Relaxed surfaces of PdCu5Zn6 (P-3m1)

Miller indices refer to the conventional cell with roughly a = 4.1 Å, c = 10.2 Å. A slab's termination, or an adsorbate's site, needn't be the most stable one. Unless it was free, the lattice is the bulk crystal's, which may come from another functional.

A (01-14) slab (25 Cu, 5 Pd and 30 Zn atoms), relaxed in r2SCAN:
60
Lattice="4.1614 0 0 0 17.6576 0 0 0 22.722" pbc="T T F"
Zn 2.081 1.43 7.034
Zn 2.081 13.138 7.134
Zn 2.081 15.963 7.092
Cu 0 3.002 7.246
Zn 2.081 4.637 7.152
Zn 2.081 7.516 7.207
Zn 2.081 10.338 7.159
Pd 0 17.536 7.171
Cu 0 6.092 7.31
Cu 0 14.535 7.293
Cu 0 8.956 7.355
Cu 0 11.74 7.374
Pd 2.081 2.946 9.148
Zn 0 1.379 9.186
Zn 0 4.512 9.201
Cu 2.081 17.542 9.163
Cu 2.081 6.016 9.327
Cu 2.081 11.764 9.339
Cu 2.081 14.605 9.294
Zn 0 16.07 9.256
Zn 0 7.507 9.362
Cu 2.081 8.944 9.354
Zn 0 13.191 9.39
Zn 0 10.343 9.455
Cu 0 2.882 11.196
Cu 0 17.607 11.229
Zn 2.081 1.399 11.255
Zn 2.081 4.325 11.322
Zn 2.081 16.176 11.29
Pd 0 5.884 11.361
Zn 2.081 7.444 11.4
Zn 2.081 13.25 11.432
Cu 0 14.713 11.361
Cu 0 8.887 11.526
Zn 2.081 10.37 11.467
Cu 0 11.819 11.493
Zn 0 1.426 13.266
Zn 0 16.236 13.332
Cu 2.081 0.005 13.383
Cu 2.081 2.824 13.368
Zn 0 4.262 13.36
Cu 2.081 5.753 13.395
Cu 2.081 14.822 13.428
Zn 0 7.257 13.521
Zn 0 10.389 13.536
Zn 0 13.356 13.466
Pd 2.081 8.822 13.574
Cu 2.081 11.885 13.559
Cu 0 0.029 15.348
Cu 0 2.813 15.367
Cu 0 5.676 15.412
Cu 0 14.891 15.429
Zn 2.081 4.253 15.515
Cu 0 8.766 15.476
Zn 2.081 1.43 15.563
Zn 2.081 7.131 15.57
Pd 0 11.89 15.551
Zn 2.081 13.463 15.63
Zn 2.081 16.288 15.588
Zn 2.081 10.338 15.688

A (11-20) slab (25 Cu, 5 Pd and 30 Zn atoms), relaxed in r2SCAN:
60
Lattice="7.2077 0 0 0 10.1974 0 0 0 22.6027" pbc="T T F"
Zn 6.037 0.84 7.01
Zn 1.171 9.358 7.01
Zn 3.601 2.598 7.09
Zn 1.19 4.301 7.123
Zn 6.018 5.896 7.123
Zn 3.607 7.6 7.09
Pd 3.604 0 7.159
Cu 1.171 1.779 7.232
Cu 6.037 8.419 7.232
Cu 6.046 3.359 7.27
Cu 3.604 5.099 7.279
Cu 1.162 6.838 7.27
Pd 0 0 9.215
Zn 2.429 0.912 9.201
Cu 4.847 1.696 9.174
Cu 2.426 3.441 9.216
Cu 4.782 6.757 9.216
Cu 2.36 8.502 9.174
Zn 4.778 9.286 9.201
Zn 0.036 2.594 9.311
Zn 4.822 4.232 9.256
Cu 0 5.099 9.285
Zn 2.386 5.965 9.256
Zn 7.172 7.603 9.311
Pd 3.604 0 11.301
Zn 6.017 0.954 11.301
Cu 1.264 1.632 11.301
Zn 3.647 2.589 11.301
Cu 6.02 3.5 11.301
Zn 1.241 4.184 11.301
Cu 3.604 5.099 11.301
Zn 5.967 6.013 11.301
Cu 1.188 6.698 11.301
Zn 3.561 7.609 11.301
Cu 5.943 8.565 11.301
Zn 1.191 9.243 11.301
Zn 0.036 2.594 13.292
Zn 4.822 4.232 13.347
Cu 0 5.099 13.318
Zn 2.386 5.965 13.347
Zn 7.172 7.603 13.292
Pd 0 0 13.388
Zn 2.429 0.912 13.402
Cu 4.847 1.696 13.429
Cu 2.426 3.441 13.386
Cu 4.782 6.757 13.386
Cu 2.36 8.502 13.429
Zn 4.778 9.286 13.402
Cu 6.046 3.359 15.333
Cu 3.604 5.099 15.323
Cu 1.162 6.838 15.333
Pd 3.604 0 15.444
Cu 1.171 1.779 15.371
Cu 6.037 8.419 15.371
Zn 3.601 2.598 15.513
Zn 1.19 4.301 15.48
Zn 6.018 5.896 15.48
Zn 3.607 7.6 15.513
Zn 6.037 0.84 15.592
Zn 1.171 9.358 15.592

A (10-10) slab (15 Cu, 3 Pd and 18 Zn atoms), relaxed in r2SCAN:
36
Lattice="4.1614 0 0 0 10.1974 0 0 0 23.8903" pbc="T T F"
Zn 0 9.419 7.245
Cu 0 1.811 7.396
Zn 0 4.352 7.355
Cu 0 6.839 7.442
Zn 2.081 2.941 8.122
Zn 2.081 7.95 8.093
Pd 2.081 0.348 8.179
Cu 2.081 5.481 8.166
Zn 0 0.772 9.6
Cu 0 3.259 9.642
Zn 0 5.819 9.643
Cu 0 8.349 9.568
Cu 2.081 6.835 10.646
Zn 2.081 9.354 10.636
Cu 2.081 1.76 10.716
Zn 2.081 4.287 10.698
Pd 0 0 11.945
Cu 0 5.099 11.945
Zn 0 7.606 11.906
Zn 0 2.592 11.984
Cu 2.081 3.363 13.245
Zn 2.081 5.911 13.193
Cu 2.081 8.437 13.175
Zn 2.081 0.844 13.254
Zn 0 4.379 14.247
Cu 0 6.939 14.249
Cu 0 1.848 14.322
Zn 0 9.426 14.291
Cu 2.081 4.717 15.724
Pd 2.081 9.849 15.711
Zn 2.081 2.247 15.797
Zn 2.081 7.257 15.768
Cu 0 3.358 16.449
Zn 0 5.846 16.535
Cu 0 8.386 16.494
Zn 0 0.779 16.645

A (01-13) slab (25 Cu, 5 Pd and 30 Zn atoms), relaxed in r2SCAN with the first 22 atoms held:
60
Lattice="4.1614 0 0 -2.0807 14.8619 0 0 0 26.4671" pbc="T T F"
Zn 0 4.654 11.057
Cu 2.081 6.12 11.254
Zn 0 7.586 11.451
Cu 2.081 9.004 11.698
Zn 0 10.457 11.909
Cu 2.081 11.941 12.086
Zn 0 13.356 12.337
Pd 0 0 12.49
Zn 2.081 1.506 12.644
Cu 0 2.921 12.895
Zn 2.081 4.405 13.072
Cu 0 5.858 13.283
Zn 2.081 7.276 13.53
Cu 0 8.742 13.727
Zn 2.081 10.208 13.924
Cu 0 11.626 14.171
Zn 2.081 13.078 14.382
Cu 0 14.563 14.558
Zn 0 1.116 14.809
Pd 2.081 2.622 14.963
Zn 0 4.128 15.117
Cu 2.081 5.542 15.368
Zn -0.001 8.215 7.335
Cu 2.08 6.86 7.458
Pd 2.08 9.67 7.643
Zn -0.001 11.184 7.587
Cu 2.08 12.562 8.041
Zn 0 14.083 8.076
Cu 0.001 0.603 8.439
Zn 2.081 2.037 8.524
Cu 0 3.449 8.827
Zn 2.081 4.841 8.864
Cu 0 6.27 9.03
Zn 2.081 7.889 9.553
Cu -0.001 9.374 9.63
Zn 2.08 10.759 9.9
Pd -0.001 12.253 10.008
Zn 2.079 13.74 10.209
Cu 2.079 0.301 10.438
Zn -0.002 1.789 10.634
Cu 2.08 3.253 10.811
Zn 0.001 7.007 15.527
Cu 2.082 8.469 15.764
Zn 0 9.9 15.948
Cu 2.081 11.33 16.206
Zn 0 12.795 16.364
Cu 2.081 14.208 16.632
Zn 2.08 0.777 16.788
Cu 0 2.304 16.917
Zn 2.081 3.8 17.447
Pd 0 5.284 17.437
Zn 2.08 6.789 17.728
Cu -0.001 8.209 17.732
Zn 2.08 9.604 18.111
Cu -0.001 11.064 18.148
Zn 2.08 12.451 18.539
Cu 0 13.892 18.588
Zn 0 0.399 18.943
Cu 2.081 1.777 18.986
Zn 0.001 3.204 19.138

A (10-18) slab (45 Cu, 9 Pd and 54 Zn atoms), relaxed in r2SCAN:
108
Lattice="4.1614 0 0 0 30.5811 0 0 0 24.0289" pbc="T T F"
Zn 0 0.71 7.323
Zn 0 26.131 7.339
Pd 0 3.297 7.404
Zn 0 5.849 7.386
Zn 0 10.882 7.399
Zn 0 15.954 7.427
Zn 0 21.061 7.406
Cu 0 8.389 7.502
Cu 0 13.467 7.54
Cu 0 18.526 7.489
Cu 0 23.625 7.484
Cu 0 28.793 7.468
Zn 2.081 27.591 8.027
Zn 2.081 12.281 8.092
Cu 2.081 24.995 8.132
Zn 2.081 7.244 8.16
Cu 2.081 9.727 8.232
Zn 2.081 17.363 8.163
Cu 2.081 19.879 8.159
Zn 2.081 22.47 8.164
Zn 2.081 2.212 8.314
Cu 2.081 4.744 8.322
Cu 2.081 14.789 8.251
Pd 2.081 30.195 8.332
Cu 0 11.999 9.648
Zn 0 19.628 9.629
Zn 0 24.76 9.627
Cu 0 1.779 9.694
Zn 0 4.296 9.718
Cu 0 6.889 9.69
Zn 0 9.416 9.687
Zn 0 14.546 9.738
Cu 0 17.102 9.674
Cu 0 22.231 9.687
Pd 0 27.329 9.669
Zn 0 29.849 9.781
Cu 2.081 13.433 10.604
Zn 2.081 21.141 10.646
Zn 2.081 5.853 10.731
Cu 2.081 8.358 10.681
Zn 2.081 10.914 10.663
Zn 2.081 16.03 10.719
Cu 2.081 18.579 10.681
Pd 2.081 23.75 10.747
Zn 2.081 0.835 10.855
Cu 2.081 3.345 10.862
Zn 2.081 26.359 10.88
Cu 2.081 28.894 10.925
Zn 0 12.794 11.931
Zn 0 2.515 12.029
Cu 0 5.101 12.014
Zn 0 7.686 12
Cu 0 10.249 11.95
Cu 0 15.35 12.049
Zn 0 17.843 11.972
Pd 0 20.391 12.014
Cu 0 25.433 11.98
Zn 0 22.94 12.057
Zn 0 27.989 12.098
Cu 0 30.534 12.079
Cu 2.081 11.888 13.104
Zn 2.081 14.424 13.148
Cu 2.081 6.856 13.167
Zn 2.081 9.366 13.174
Cu 2.081 1.843 13.348
Zn 2.081 4.349 13.298
Pd 2.081 17.033 13.282
Cu 2.081 22.204 13.348
Zn 2.081 24.752 13.309
Zn 2.081 19.642 13.383
Cu 2.081 27.35 13.424
Zn 2.081 29.868 13.366
Zn 0 10.933 14.248
Zn 0 0.786 14.342
Cu 0 3.312 14.339
Zn 0 5.906 14.311
Cu 0 8.422 14.335
Cu 0 18.552 14.342
Zn 0 26.236 14.291
Pd 0 13.453 14.359
Zn 0 16.022 14.401
Zn 0 21.154 14.4
Cu 0 23.681 14.354
Cu 0 28.783 14.381
Cu 2.081 5.458 15.707
Zn 2.081 7.989 15.714
Pd 2.081 10.587 15.697
Cu 2.081 0.474 15.797
Cu 2.081 25.993 15.778
Zn 2.081 2.957 15.869
Cu 2.081 15.787 15.896
Zn 2.081 18.312 15.864
Cu 2.081 20.904 15.87
Zn 2.081 23.42 15.866
Zn 2.081 28.501 15.937
Zn 2.081 13.191 16.002
Cu 0 1.812 16.527
Cu 0 17.157 16.544
Cu 0 22.256 16.539
Cu 0 27.315 16.489
Zn 0 4.352 16.643
Pd 0 6.904 16.624
Cu 0 11.989 16.561
Zn 0 19.721 16.623
Zn 0 24.828 16.602
Zn 0 29.901 16.63
Zn 0 9.491 16.706
Zn 0 14.651 16.69

A (12-34) slab (45 Cu, 9 Pd and 54 Zn atoms), relaxed in r2SCAN:
108
Lattice="11.0099 0 0 -4.7185 11.5618 0 0 0 23.9586" pbc="T T F"
Zn 2.219 0.938 7.25
Zn 3.791 10.486 7.322
Pd 6.169 11.523 7.317
Cu 4.642 1.961 7.394
Zn 6.979 2.907 7.359
Zn 0.677 4.806 7.417
Zn 5.403 6.726 7.402
Zn -0.901 8.601 7.362
Cu 9.378 3.85 7.543
Cu 3.072 5.789 7.492
Cu 7.786 7.683 7.497
Cu 1.482 9.543 7.48
Zn -0.371 11.082 7.988
Zn 2.775 3.431 8.099
Pd 6.712 0.501 8.226
Zn 9.101 1.497 8.191
Cu 5.093 4.364 8.161
Zn 7.486 5.327 8.159
Cu -1.196 6.274 8.226
Zn 1.185 7.227 8.16
Cu 3.53 8.174 8.248
Zn 5.94 9.161 8.193
Cu -2.71 10.114 8.18
Cu 0.426 2.456 8.255
Zn 0.817 0.273 9.608
Pd 3.204 1.304 9.584
Zn 5.555 2.358 9.615
Cu 0.139 9.065 9.639
Cu 4.779 10.933 9.624
Cu 7.98 3.292 9.655
Zn -0.651 4.293 9.721
Cu 1.77 5.234 9.665
Zn 4.102 6.148 9.678
Cu 6.482 7.156 9.666
Zn -2.203 8.111 9.665
Zn 2.456 9.956 9.689
Zn 7.786 0.901 10.692
Pd 10.163 1.916 10.745
Zn 1.536 2.94 10.702
Zn 6.248 4.858 10.717
Cu 8.582 5.815 10.67
Zn -0.036 6.723 10.734
Cu 2.314 7.669 10.695
Zn 4.682 8.636 10.719
Cu 7.041 9.556 10.731
Zn -1.624 10.541 10.747
Cu 0.709 11.519 10.667
Cu 3.887 3.872 10.791
Cu 1.557 0.651 11.891
Zn 0.807 9.334 11.948
Zn 5.537 11.179 11.948
Zn 3.932 1.512 11.982
Pd 6.291 2.568 11.979
Zn 8.65 3.623 11.977
Zn 2.328 5.518 12.011
Cu 4.672 6.435 11.995
Zn 7.057 7.363 12.01
Cu -1.573 8.348 11.979
Cu 3.192 10.262 11.964
Cu 0.016 4.485 12.068
Zn 6.334 0.277 13.241
Cu 8.696 1.263 13.168
Pd 2.42 3.219 13.214
Zn -1.522 6.156 13.211
Cu 0.824 7.141 13.228
Zn 3.183 8.061 13.239
Zn -3.11 9.974 13.225
Zn 0.037 2.196 13.256
Zn 4.797 4.234 13.267
Cu 7.155 5.178 13.292
Cu 5.551 9.028 13.263
Cu -0.717 10.882 13.289
Zn 2.224 0.843 14.238
Cu 4.603 1.843 14.303
Zn 7.027 2.778 14.344
Cu 3.086 5.764 14.335
Zn 5.408 6.741 14.27
Cu 7.725 7.632 14.32
Zn -0.943 8.586 14.293
Cu 1.382 9.541 14.293
Zn 3.763 10.549 14.281
Cu 6.095 11.463 14.294
Pd 9.379 3.831 14.374
Zn 0.756 4.862 14.351
Cu 1.147 2.679 15.704
Pd 5.871 4.634 15.733
Cu 4.334 8.523 15.71
Cu -1.949 10.423 15.733
Cu 7.49 0.771 15.798
Zn 3.482 3.639 15.768
Cu -0.435 6.583 15.778
Zn 1.924 7.536 15.765
Zn 6.68 9.47 15.798
Zn 0.378 11.37 15.799
Zn 9.808 1.704 15.86
Zn 8.235 5.615 15.971
Cu 3.205 1.285 16.416
Zn 0.896 0.329 16.542
Cu 6.382 7.154 16.479
Cu 0.078 9.014 16.462
Cu 4.792 10.908 16.467
Zn 5.604 2.229 16.6
Cu 7.941 3.174 16.565
Pd 1.695 5.174 16.641
Zn 4.073 6.211 16.636
Zn -2.245 8.096 16.597
Zn 2.461 9.971 16.556
Zn -0.646 4.197 16.709
